Relaxed structures: P4/mmm FePt(101) on Pm-3m LaSn3(110)

5 cells of FePt(101) on 2 of LaSn3(110), with [10-1] along [001]; the film is strained by +3.9% and −0.8% in the plane and −1.7% along its normal. The learned potential PET-MAD placed the film on the substrate, for up to three pairs of terminations. DFT then relaxed up to 6 Å on each side of the interface, with the rest of the substrate held and the rest of the film rigid, and the same atoms of each slab alone.

The interface (30 Fe, 8 La, 30 Pt and 24 Sn atoms), relaxed in r2SCAN+rVV10:
92
Lattice="4.7812 0 0 0 13.5232 0 0 0 38.4" pbc="T T F"
Sn 4.777 3.388 6.835
Sn 4.777 10.15 6.835
La 0 0.005 7.206
La 0 6.767 7.206
Sn 2.391 1.873 8.428
Sn 2.392 4.894 8.425
Sn 2.391 8.635 8.428
Sn 2.392 11.656 8.425
Sn 4.781 -0.001 10.364
La 4.779 3.381 10.373
Sn 4.781 6.761 10.364
La 4.779 10.143 10.373
Sn 2.391 1.69 11.942
Sn 2.391 5.071 11.942
Sn 2.391 8.452 11.942
Sn 2.391 11.833 11.942
La 0 0 13.632
Sn 0 3.381 13.632
La 0 6.762 13.632
Sn 0 10.142 13.632
Sn 2.384 1.718 15.245
Sn 2.381 5.01 15.214
Sn 2.381 8.515 15.211
Sn 2.384 11.807 15.246
La 4.767 3.354 16.946
La 4.768 10.17 16.943
Sn 0.088 0 17.161
Sn 4.663 6.766 18.131
Sn 2.471 1.544 18.571
Sn 2.301 4.906 18.636
Sn 2.305 8.63 18.64
Sn 2.472 11.982 18.568
Pt 1.244 6.755 20.621
Pt 1.079 1.35 20.822
Fe 3.519 2.766 20.81
Pt 1.115 4.028 20.826
Pt 1.109 9.48 20.831
Fe 3.515 10.747 20.808
Pt 1.079 12.156 20.822
Fe 3.487 13.515 20.815
Fe 3.611 5.448 20.89
Fe 3.609 8.057 20.891
Fe 1.874 5.405 22.941
Fe 1.872 8.101 22.944
Pt 4.182 1.34 22.959
Fe 1.797 2.679 23.015
Pt 4.237 4.039 22.994
Pt 4.35 6.753 22.983
Pt 4.232 9.467 22.995
Fe 1.795 10.827 23.017
Pt 4.182 12.166 22.959
Fe 1.779 13.514 22.99
Fe 0.247 2.676 25.128
Fe 0.276 5.392 25.13
Pt 2.663 6.753 25.125
Fe 0.275 8.115 25.13
Fe 0.246 10.829 25.129
Fe 0.235 13.515 25.12
Pt 2.625 1.342 25.155
Pt 2.635 4.049 25.15
Pt 2.634 9.458 25.152
Pt 2.625 12.164 25.155
Pt 1.001 1.344 27.307
Fe 3.392 2.696 27.307
Pt 1.001 4.049 27.307
Fe 3.392 5.401 27.307
Pt 1.001 6.753 27.307
Fe 3.392 8.105 27.307
Pt 1.001 9.458 27.307
Fe 3.392 10.81 27.307
Pt 1.001 12.162 27.307
Fe 3.392 13.515 27.307
Pt 4.105 1.344 29.467
Fe 1.714 2.696 29.467
Pt 4.105 4.049 29.467
Fe 1.714 5.401 29.467
Pt 4.105 6.753 29.467
Fe 1.714 8.105 29.467
Pt 4.105 9.458 29.467
Fe 1.714 10.81 29.467
Pt 4.105 12.162 29.467
Fe 1.714 13.515 29.467
Pt 2.427 1.344 31.628
Fe 0.037 2.696 31.628
Pt 2.427 4.049 31.628
Fe 0.037 5.401 31.628
Pt 2.427 6.753 31.628
Fe 0.037 8.105 31.628
Pt 2.427 9.458 31.628
Fe 0.037 10.81 31.628
Pt 2.427 12.162 31.628
Fe 0.037 13.515 31.628

The strained slab of P4/mmm FePt(101) alone (30 Fe and 30 Pt atoms), relaxed in r2SCAN+rVV10:
60
Lattice="4.7812 0 0 0 13.5232 0 0 0 24" pbc="T T F"
Fe 3.347 0.001 6.605
Pt 1.017 1.353 6.629
Fe 3.347 2.706 6.605
Pt 1.017 4.058 6.629
Fe 3.347 5.41 6.605
Pt 1.017 6.763 6.629
Fe 3.347 8.115 6.605
Pt 1.017 9.467 6.629
Fe 3.347 10.819 6.605
Pt 1.017 12.172 6.629
Pt 4.004 1.353 8.739
Pt 4.004 4.058 8.739
Pt 4.004 6.762 8.739
Pt 4.004 9.467 8.739
Pt 4.004 12.172 8.739
Fe 1.612 0.001 8.777
Fe 1.612 2.706 8.777
Fe 1.612 5.41 8.777
Fe 1.612 8.115 8.777
Fe 1.612 10.819 8.777
Fe 0.048 0.001 10.894
Pt 2.433 1.353 10.931
Fe 0.048 2.706 10.894
Pt 2.433 4.058 10.931
Fe 0.048 5.41 10.894
Pt 2.433 6.762 10.931
Fe 0.048 8.115 10.894
Pt 2.433 9.467 10.931
Fe 0.048 10.819 10.894
Pt 2.433 12.172 10.931
Fe 3.183 0.001 13.08
Pt 0.793 1.353 13.08
Fe 3.183 2.706 13.08
Pt 0.793 4.058 13.08
Fe 3.183 5.41 13.08
Pt 0.793 6.763 13.08
Fe 3.183 8.115 13.08
Pt 0.793 9.467 13.08
Fe 3.183 10.819 13.08
Pt 0.793 12.172 13.08
Fe 1.505 0.001 15.241
Pt 3.896 1.353 15.241
Fe 1.505 2.706 15.241
Pt 3.896 4.058 15.241
Fe 1.505 5.41 15.241
Pt 3.896 6.763 15.241
Fe 1.505 8.115 15.241
Pt 3.896 9.467 15.241
Fe 1.505 10.819 15.241
Pt 3.896 12.172 15.241
Fe 4.609 0.001 17.402
Pt 2.218 1.353 17.402
Fe 4.609 2.706 17.402
Pt 2.218 4.058 17.402
Fe 4.609 5.41 17.402
Pt 2.218 6.763 17.402
Fe 4.609 8.115 17.402
Pt 2.218 9.467 17.402
Fe 4.609 10.819 17.402
Pt 2.218 12.172 17.402

The interface (30 Fe, 8 La, 30 Pt and 24 Sn atoms), relaxed in r2SCAN+rVV10:
92
Lattice="4.7812 0 0 0 13.5232 0 0 0 38.4" pbc="T T F"
Sn 2.366 1.555 6.533
Sn 2.366 8.316 6.533
Sn 4.752 6.716 7.56
Sn 4.752 13.478 7.56
La 4.775 3.381 8.076
La 4.775 10.143 8.076
Sn 2.396 1.441 9.504
Sn 2.396 8.202 9.504
Sn 2.387 5.01 9.757
Sn 2.387 11.772 9.757
Sn 4.773 3.389 11.311
Sn 4.773 10.15 11.311
La 4.78 0.038 11.356
La 4.78 6.799 11.356
Sn 2.391 1.69 12.963
Sn 2.391 5.071 12.963
Sn 2.391 8.452 12.963
Sn 2.391 11.833 12.963
Sn 4.74 0.07 14.71
La 4.776 3.437 14.652
Sn 0.015 6.826 14.74
La 0.001 10.21 14.655
Sn 2.326 5.213 16.194
Sn 2.426 11.961 16.201
Sn 2.408 1.616 16.284
Sn 2.345 8.368 16.271
La 0.102 13.419 18.116
La 4.542 6.684 18.221
Sn 4.438 2.993 18.725
Sn 0.301 9.756 18.742
Sn 2.06 4.631 19.061
Sn 2.635 11.372 19.094
Pt 3.789 1.805 21.061
Pt 3.85 4.541 21.107
Pt 3.81 7.236 21.105
Fe 1.359 8.535 21.146
Pt 3.733 9.902 21.136
Pt 3.765 12.674 21.103
Fe 1.359 3.11 21.235
Fe 1.349 5.952 21.243
Fe 1.333 0.481 21.278
Fe 1.206 11.297 21.323
Fe 4.543 0.466 23.282
Pt 2.197 1.817 23.334
Fe 4.527 3.164 23.285
Pt 2.149 4.526 23.308
Fe 4.487 5.878 23.32
Pt 2.106 7.243 23.321
Fe 4.475 8.589 23.328
Pt 2.108 9.931 23.331
Fe 4.482 11.285 23.313
Pt 2.158 12.635 23.362
Fe 2.929 0.469 25.488
Pt 0.533 1.824 25.482
Fe 2.943 3.183 25.469
Pt 0.537 4.527 25.484
Fe 2.927 5.889 25.46
Pt 0.509 7.233 25.492
Fe 2.912 8.585 25.481
Pt 0.508 9.937 25.498
Fe 2.902 11.276 25.494
Pt 0.505 12.643 25.495
Fe 1.268 0.471 27.652
Pt 3.659 1.824 27.652
Fe 1.268 3.176 27.652
Pt 3.659 4.528 27.652
Fe 1.268 5.88 27.652
Pt 3.659 7.233 27.652
Fe 1.268 8.585 27.652
Pt 3.659 9.937 27.652
Fe 1.268 11.29 27.652
Pt 3.659 12.642 27.652
Fe 4.371 0.471 29.813
Pt 1.981 1.824 29.813
Fe 4.371 3.176 29.813
Pt 1.981 4.528 29.813
Fe 4.371 5.88 29.813
Pt 1.981 7.233 29.813
Fe 4.371 8.585 29.813
Pt 1.981 9.937 29.813
Fe 4.371 11.29 29.813
Pt 1.981 12.642 29.813
Fe 2.694 0.471 31.973
Pt 0.303 1.824 31.973
Fe 2.694 3.176 31.973
Pt 0.303 4.528 31.973
Fe 2.694 5.88 31.973
Pt 0.303 7.233 31.973
Fe 2.694 8.585 31.973
Pt 0.303 9.937 31.973
Fe 2.694 11.29 31.973
Pt 0.303 12.642 31.973

The interface (30 Fe, 8 La, 30 Pt and 24 Sn atoms), relaxed in r2SCAN+rVV10:
92
Lattice="4.7812 0 0 0 13.5232 0 0 0 38.4" pbc="T T F"
Sn 2.382 1.438 6.817
Sn 2.389 5.315 6.84
Sn 2.382 8.199 6.817
Sn 2.389 12.077 6.84
Sn 4.778 6.759 8.226
Sn 4.778 13.52 8.226
La 4.779 3.378 8.363
La 4.779 10.14 8.363
Sn 2.395 1.723 10.037
Sn 2.391 5.033 10.043
Sn 2.395 8.485 10.037
Sn 2.391 11.795 10.043
La 0 0 11.67
Sn 0 3.381 11.67
La 0 6.762 11.67
Sn 0 10.142 11.67
Sn 2.391 1.69 13.361
Sn 2.391 5.071 13.361
Sn 2.391 8.452 13.361
Sn 2.391 11.833 13.361
Sn 0.015 0.003 15.022
La 4.762 3.381 15.04
Sn 0.015 6.759 15.022
La 4.768 10.142 15.021
Sn 2.362 1.777 16.769
Sn 2.361 4.986 16.768
Sn 2.37 8.535 16.838
Sn 2.37 11.751 16.836
La 4.747 0.044 18.302
La 4.746 6.717 18.303
Sn 0.006 10.142 18.354
Sn 4.741 3.38 18.513
Pt 4.712 2.008 20.82
Pt 4.712 4.75 20.821
Fe 2.27 3.379 20.938
Fe 2.33 8.813 20.91
Pt 4.762 10.141 20.935
Fe 2.33 11.469 20.911
Fe 2.282 0.699 21.026
Fe 2.281 6.059 21.026
Pt 0.009 7.468 20.971
Pt 0.008 12.813 20.97
Fe 0.718 3.379 23.025
Fe 0.691 0.706 23.058
Pt 3.126 2.031 23.085
Pt 3.126 4.727 23.084
Fe 0.691 6.052 23.058
Pt 3.049 7.441 23.088
Fe 0.649 8.809 23.145
Pt 3.046 10.141 23.067
Fe 0.649 11.472 23.145
Pt 3.049 12.841 23.088
Fe 3.87 0.67 25.233
Pt 1.472 2.03 25.247
Fe 3.878 3.379 25.243
Pt 1.473 4.728 25.247
Fe 3.87 6.088 25.233
Fe 3.865 8.79 25.236
Fe 3.865 11.492 25.236
Pt 1.456 7.43 25.261
Pt 1.481 10.141 25.277
Pt 1.456 12.851 25.261
Fe 2.215 0.674 27.418
Pt 4.606 2.027 27.418
Fe 2.215 3.379 27.418
Pt 4.606 4.731 27.418
Fe 2.215 6.084 27.418
Pt 4.606 7.436 27.418
Fe 2.215 8.788 27.418
Pt 4.606 10.141 27.418
Fe 2.215 11.493 27.418
Pt 4.606 12.845 27.418
Fe 0.538 0.674 29.578
Pt 2.928 2.027 29.578
Fe 0.538 3.379 29.578
Pt 2.928 4.731 29.578
Fe 0.538 6.084 29.578
Pt 2.928 7.436 29.578
Fe 0.538 8.788 29.578
Pt 2.928 10.141 29.578
Fe 0.538 11.493 29.578
Pt 2.928 12.845 29.578
Fe 3.641 0.674 31.739
Pt 1.25 2.027 31.739
Fe 3.641 3.379 31.739
Pt 1.25 4.731 31.739
Fe 3.641 6.084 31.739
Pt 1.25 7.436 31.739
Fe 3.641 8.788 31.739
Pt 1.25 10.141 31.739
Fe 3.641 11.493 31.739
Pt 1.25 12.845 31.739
